Relaxed structures from a DFT study of Ni(cyclo[CCHCHCHCH])Cp adsorbed on Ni/Si-terminated NiSi(111)

They can include metastable forms and reference structures, such as a clean host or a free molecule. Learned potentials proposed many of the starting structures, and made any amorphous part.

A slab (C10H9Ni57Si64), relaxed in rev-vdW-DF2 with the first 68 atoms held:
140
Lattice="12.7812 0 0 -2.3901 12.0786 0 0 0 25" pbc="T T F"
Si 12.391 1.375 6
Si 5.402 4.395 6
Si 11.195 7.415 6
Si 4.207 10.434 6
Ni 7.761 0.351 6.214
Ni 0.773 3.371 6.214
Ni 6.566 6.391 6.214
Ni -0.422 9.41 6.214
Si 2.795 2.331 6.349
Si 8.588 5.351 6.349
Si 1.6 8.37 6.349
Si 7.393 11.39 6.349
Si 8.068 2.721 6.425
Si 1.08 5.741 6.425
Si 6.873 8.76 6.425
Si -0.115 11.78 6.425
Ni 10.09 1.681 6.56
Ni 3.102 4.701 6.56
Ni 8.895 7.721 6.56
Ni 1.907 10.74 6.56
Si 5.46 0.657 6.774
Si 11.253 3.677 6.774
Si 4.265 6.697 6.774
Si 10.058 9.716 6.774
Ni 4.741 2.824 7.511
Ni 10.534 5.844 7.511
Ni 3.546 8.863 7.511
Ni 9.339 11.883 7.511
Ni 1.213 1.257 7.78
Ni 7.007 4.277 7.78
Ni 0.018 7.296 7.78
Ni 5.811 10.316 7.78
Si 7.483 0.404 8.517
Si 0.494 3.424 8.517
Si 6.288 6.443 8.517
Si -0.701 9.463 8.517
Ni 8.646 2.4 8.731
Ni 1.658 5.42 8.731
Ni 7.451 8.439 8.731
Ni 0.463 11.459 8.731
Si 10.668 1.36 8.866
Si 3.16 1.75 8.942
Si 3.68 4.379 8.866
Si 8.953 4.77 8.942
Si 9.473 7.399 8.866
Si 1.965 7.789 8.942
Si 2.485 10.419 8.866
Si 7.758 10.809 8.942
Ni 5.182 0.71 9.077
Ni 10.975 3.73 9.077
Ni 3.987 6.749 9.077
Ni 9.78 9.769 9.077
Si 6.345 2.706 9.291
Si -0.643 5.725 9.291
Si 5.15 8.745 9.291
Si -1.838 11.765 9.291
Ni -0.167 1.853 10.028
Ni 5.627 4.873 10.028
Ni -1.362 7.892 10.028
Ni 4.432 10.912 10.028
Ni 9.087 0.286 10.296
Ni 2.099 3.305 10.296
Ni 7.892 6.325 10.296
Ni 0.903 9.345 10.296
Si 8.368 2.453 11.033
Si 1.38 5.472 11.033
Si 7.173 8.492 11.033
Si 0.185 11.512 11.033
Ni 3.731 1.416 11.221
Ni 9.512 4.456 11.283
Ni 2.547 7.484 11.258
Ni 8.321 10.496 11.27
Si 5.746 0.36 11.419
Si 11.512 3.356 11.429
Si 4.561 6.402 11.44
Si 9.854 6.796 11.397
Si 10.333 9.449 11.377
Si 11.025 0.751 11.525
Si 4.021 3.797 11.495
Si 2.84 9.845 11.491
Ni 6.043 2.739 11.566
Ni -0.921 5.736 11.572
Ni 4.859 8.788 11.598
Ni -2.108 11.801 11.592
Si 0.272 7.736 11.731
Si 1.45 1.73 11.764
Si 7.215 4.74 11.794
Si 6.032 10.789 11.792
Ni 0.686 3.895 12.517
Ni 7.684 0.892 12.55
Ni 6.484 6.939 12.61
Ni -0.524 9.932 12.563
Ni 8.722 8.302 12.726
Ni 9.93 2.301 12.89
Ni 2.948 5.369 12.869
Ni 1.739 11.408 12.857
Si 3.414 1.39 13.621
Ni 10.288 6.395 13.597
Ni 4.505 3.493 13.724
Si 9.121 4.364 13.682
Si 2.193 7.435 13.66
Ni 3.265 9.535 13.747
Si 8.008 10.345 13.697
Ni 11.546 0.376 13.779
Si 10.67 8.669 13.832
Ni 1.049 1.649 13.928
Si 6.442 2.37 13.93
Si -0.575 5.282 13.945
Ni -0.149 7.546 13.88
Si 11.878 2.794 14.046
Ni 6.828 4.665 13.991
Si 4.891 5.875 14.045
Si 5.222 8.416 13.963
Ni 5.634 10.675 13.981
Si -1.562 11.434 14.032
Si 3.695 11.912 14.017
Si 9.297 0.479 14.233
Si 2.275 3.552 14.233
Si 1.02 9.642 14.25
Si 8.111 6.685 14.298
Ni 9.737 10.114 15.259
C -1.069 10.803 15.824
C 0.133 9.898 16.017
C 8.133 7.399 16.137
H -0.125 8.847 16.247
H 7.32 9.514 16.316
C 8.216 8.893 16.353
H 7.191 7.019 16.579
C -0.901 11.847 16.742
H 0.835 0.64 16.802
C 9.354 6.886 16.838
H 9.641 5.835 16.855
C 9.357 9.171 17.123
C 0.925 10.531 17.081
C 10.058 7.914 17.376
H 1.858 10.123 17.471
C 0.302 11.683 17.495
H 9.502 10.075 17.721
H 10.999 7.831 17.919
H 3.062 0.301 18.247

A slab (C10H9Ni57Si64), relaxed in rev-vdW-DF2 with the first 68 atoms held:
140
Lattice="12.7812 0 0 -2.3901 12.0786 0 0 0 25" pbc="T T F"
Si 12.391 1.375 6
Si 5.402 4.395 6
Si 11.195 7.415 6
Si 4.207 10.434 6
Ni 7.761 0.351 6.214
Ni 0.773 3.371 6.214
Ni 6.566 6.391 6.214
Ni -0.422 9.41 6.214
Si 2.795 2.331 6.349
Si 8.588 5.351 6.349
Si 1.6 8.37 6.349
Si 7.393 11.39 6.349
Si 8.068 2.721 6.425
Si 1.08 5.741 6.425
Si 6.873 8.76 6.425
Si -0.115 11.78 6.425
Ni 10.09 1.681 6.56
Ni 3.102 4.701 6.56
Ni 8.895 7.721 6.56
Ni 1.907 10.74 6.56
Si 5.46 0.657 6.774
Si 11.253 3.677 6.774
Si 4.265 6.697 6.774
Si 10.058 9.716 6.774
Ni 4.741 2.824 7.511
Ni 10.534 5.844 7.511
Ni 3.546 8.863 7.511
Ni 9.339 11.883 7.511
Ni 1.213 1.257 7.78
Ni 7.007 4.277 7.78
Ni 0.018 7.296 7.78
Ni 5.811 10.316 7.78
Si 7.483 0.404 8.517
Si 0.494 3.424 8.517
Si 6.288 6.443 8.517
Si -0.701 9.463 8.517
Ni 8.646 2.4 8.731
Ni 1.658 5.42 8.731
Ni 7.451 8.439 8.731
Ni 0.463 11.459 8.731
Si 10.668 1.36 8.866
Si 3.16 1.75 8.942
Si 3.68 4.379 8.866
Si 8.953 4.77 8.942
Si 9.473 7.399 8.866
Si 1.965 7.789 8.942
Si 2.485 10.419 8.866
Si 7.758 10.809 8.942
Ni 5.182 0.71 9.077
Ni 10.975 3.73 9.077
Ni 3.987 6.749 9.077
Ni 9.78 9.769 9.077
Si 6.345 2.706 9.291
Si -0.643 5.725 9.291
Si 5.15 8.745 9.291
Si -1.838 11.765 9.291
Ni -0.167 1.853 10.028
Ni 5.627 4.873 10.028
Ni -1.362 7.892 10.028
Ni 4.432 10.912 10.028
Ni 9.087 0.286 10.296
Ni 2.099 3.305 10.296
Ni 7.892 6.325 10.296
Ni 0.903 9.345 10.296
Si 8.368 2.453 11.033
Si 1.38 5.472 11.033
Si 7.173 8.492 11.033
Si 0.185 11.512 11.033
Ni 3.73 1.423 11.222
Ni 2.535 7.463 11.226
Ni 9.517 4.464 11.288
Ni 8.317 10.499 11.255
Si 5.756 0.367 11.425
Si 11.537 3.385 11.423
Si 4.561 6.401 11.436
Si 9.851 6.816 11.378
Si 10.346 9.445 11.417
Si 11.038 0.776 11.472
Si 4.027 3.792 11.502
Si 2.829 9.836 11.49
Ni 6.052 2.732 11.574
Ni -0.916 5.759 11.56
Ni 4.856 8.778 11.573
Ni -2.106 11.799 11.591
Si 1.445 1.734 11.788
Si 7.216 4.738 11.806
Si 0.246 7.78 11.796
Si 6.005 10.789 11.764
Ni 0.705 3.92 12.548
Ni 7.677 0.914 12.642
Ni 6.495 6.942 12.601
Ni -0.534 9.969 12.601
Ni 8.742 8.336 12.707
Ni 1.742 11.402 12.847
Ni 9.942 2.328 12.869
Ni 2.947 5.37 12.87
Ni 10.317 6.429 13.55
Si 3.452 1.4 13.624
Si 2.167 7.42 13.618
Si 7.938 10.36 13.602
Ni 11.537 0.425 13.674
Ni 4.539 3.51 13.735
Si 9.157 4.393 13.684
Ni 3.29 9.525 13.721
Si -0.506 5.399 13.927
Si 5.213 8.397 13.939
Ni 5.628 10.667 13.949
Ni 1.078 1.648 13.974
Si 6.51 2.449 13.952
Si 11.899 2.837 13.998
Ni 6.865 4.724 14.02
Si 4.902 5.883 14.034
Ni -0.206 7.7 13.972
Si -1.659 11.447 13.966
Si 3.672 11.893 13.985
Si 9.328 0.54 14.249
Si 10.489 8.713 14.227
Si 2.313 3.554 14.254
Si 8.167 6.707 14.276
Si 1.073 9.585 14.267
Ni 9.431 10.472 15.313
H 7.33 8.28 15.945
C 8.27 7.7 15.999
C 9.54 8.531 15.999
C 9.477 0.572 16.199
C 10.884 0.163 16.529
H 11.72 0.859 16.501
H 9.236 1.6 16.522
H 5.171 11.546 16.773
C 6.259 11.565 16.803
C 10.303 8.058 17.067
C 8.396 6.812 17.162
C 8.461 11.031 17.227
H -1.462 8.387 17.295
C 7.067 10.627 17.37
H 7.635 6.092 17.464
C 9.613 7.019 17.767
H 9.274 10.632 17.832
H 6.737 9.713 17.864
H 10.008 6.466 18.619
